Relaxed surfaces of AlTaO4 (C2/m)

Miller indices refer to the conventional cell with roughly a = 12.1 Å, b = 3.8 Å, c = 6.5 Å, beta = 107.7°. A slab's termination, or an adsorbate's site, needn't be the most stable one. Unless it was free, the lattice is the bulk crystal's, which may come from another functional.

A (001) slab (4 Al, 16 O and 4 Ta atoms), relaxed in r2SCAN:
24
Lattice="3.7784 0 0 -1.8892 6.0653 0 0 0 25.5367" pbc="T T F"
O 0 0.048 7.388
O 0 3.857 7.512
O 1.889 2.303 7.646
Al 1.889 4.32 7.773
Ta 0 1.806 8.02
O 1.889 4.393 9.559
O 0 1.675 9.817
Ta 1.889 4.251 11.353
O 0 3.758 11.534
Al 0 1.809 11.644
O 1.889 2.174 11.889
O 1.889 6.052 11.933
O 0 1.929 13.648
O 1.889 4.116 13.604
Al 1.889 2.294 13.892
O 1.889 0.345 14.003
Ta 1.889 5.917 14.183
O 1.889 2.428 15.719
O 1.889 5.776 15.977
Ta 1.889 2.297 17.517
Al 1.889 5.848 17.764
O 0 1.8 17.89
O 1.889 0.246 18.025
O 1.889 4.054 18.148

A (110) slab (6 Al, 24 O and 6 Ta atoms), relaxed in r2SCAN:
36
Lattice="6.3528 0 0 -1.8737 6.1789 0 0 0 24.6579" pbc="T T F"
O 1.093 4.468 7.433
O 2.777 2.34 7.92
O 2.966 6.152 8.03
Al 2.763 4.297 8.132
O 4.575 3.945 8.227
Ta 4.547 1.72 8.493
O -0.002 2.288 8.894
Ta -0.028 4.5 8.891
O 1.662 0.119 9.207
Al 1.69 1.893 9.452
O 1.916 3.907 9.728
O 3.794 1.608 10.156
O -0.217 4.106 10.93
O 1.558 1.956 11.382
Al 1.627 3.934 11.594
O 1.747 5.711 11.934
Ta 3.48 1.323 12.114
O 3.379 3.596 12.061
Ta -1.248 4.175 12.544
O 5.206 1.902 12.597
O -1.389 5.966 12.724
Al 0.605 1.564 13.064
O 0.674 3.542 13.276
O 2.449 1.392 13.728
O 4.791 3.89 14.502
O 0.315 1.591 14.93
Al 0.542 3.604 15.206
O 0.57 5.379 15.451
Ta 2.26 0.997 15.767
O 2.234 3.209 15.764
Ta 4.038 3.778 16.165
O 4.009 1.552 16.431
Al 5.822 1.201 16.525
O 3.745 5.524 16.628
O -0.545 3.157 16.738
O 1.138 1.03 17.225

A (40-1) slab (8 Al, 32 O and 8 Ta atoms), relaxed in r2SCAN:
48
Lattice="3.7784 0 0 1.8892 12.4874 0 0 0 26.0485" pbc="T T F"
O 3.778 2.304 7.437
O 1.889 4.365 7.385
Ta 3.778 4.409 7.937
O 3.778 6.247 8.231
O 1.889 8.458 8.243
O 1.889 11.982 8.41
Al 3.778 7.987 8.647
Al 1.889 10.206 8.711
Ta 3.778 1.276 8.933
O 3.778 9.992 8.915
O 1.889 1.374 9.519
O 3.778 3.662 9.619
O 3.778 7.937 10.488
O 1.889 10.072 10.575
O 3.778 1.538 11.132
Ta 3.778 10.143 11.078
Al 3.778 3.482 11.429
O 3.778 11.911 11.416
Al 1.889 1.249 11.457
O 3.778 5.291 11.697
O 1.889 3.198 11.752
Ta 3.778 7.031 12.155
O 1.889 7.161 12.661
O 3.778 9.239 12.718
O 1.889 1.169 13.331
O 3.778 3.247 13.387
Ta 1.889 3.378 13.894
O 3.778 7.21 14.296
O 1.889 5.117 14.352
Al 1.889 6.926 14.619
Al 3.778 9.16 14.592
O 3.778 10.985 14.633
O 1.889 8.87 14.917
Ta 1.889 0.266 14.971
O 3.778 0.336 15.474
O 1.889 2.471 15.561
O 1.889 6.747 16.429
O 3.778 9.035 16.529
O 1.889 0.416 17.133
Ta 1.889 9.132 17.116
Al 3.778 0.202 17.338
Al 1.889 2.421 17.401
O 1.889 10.913 17.639
O 3.778 1.95 17.805
O 1.889 4.161 17.817
Ta 1.889 6 18.111
O 1.889 8.104 18.611
O 3.778 6.043 18.663

A (11-1) slab (8 Al, 32 O and 8 Ta atoms), relaxed in r2SCAN:
48
Lattice="6.3528 0 0 -2.9974 6.8544 0 0 0 27.0714" pbc="T T F"
O 3.122 1.654 6.955
O 0.119 1.741 7.108
Ta 4.783 1.135 7.663
Al 1.655 1.705 7.97
O 1.848 6.198 8.037
O -0.17 4.573 8.594
O 1.657 0.254 8.953
Al 1.574 4.803 9.134
O 4.561 1.962 9.263
O 1.893 2.94 9.303
O 3.36 4.81 9.687
Ta -1.223 5.484 9.803
Ta 3.497 2.82 10.672
O 0.746 5.287 10.757
O -1.241 3.701 11.155
O 3.56 1.247 11.568
O -1.364 6.338 11.68
Al 0.448 3.64 11.789
O 2.337 3.664 12.097
O 0.39 1.925 12.258
Al 0.497 6.452 12.267
O 2.245 6.413 12.902
Ta 0.613 0.323 13.09
O 0.367 4.671 13.234
O 2.615 0.104 13.837
Ta 2.369 4.451 13.981
O -2.26 5.216 14.169
O 2.592 2.849 14.813
Al -0.512 5.177 14.804
O 0.645 1.111 14.974
Al 2.534 1.135 15.283
O 1.349 5.291 15.391
O -0.578 3.527 15.503
O 4.223 1.073 15.916
O -0.762 6.341 16.314
Ta -0.515 1.955 16.399
Ta 1.208 6.145 17.268
O 2.977 6.819 17.385
O 1.088 1.834 17.768
O 4.774 2.813 17.809
Al -1.589 6.825 17.938
O 1.325 4.52 18.118
O 3.152 0.202 18.477
O -1.863 5.431 19.034
Al 1.327 3.07 19.101
Ta 4.551 3.639 19.409
O 2.862 3.034 19.964
O -0.14 3.12 20.116
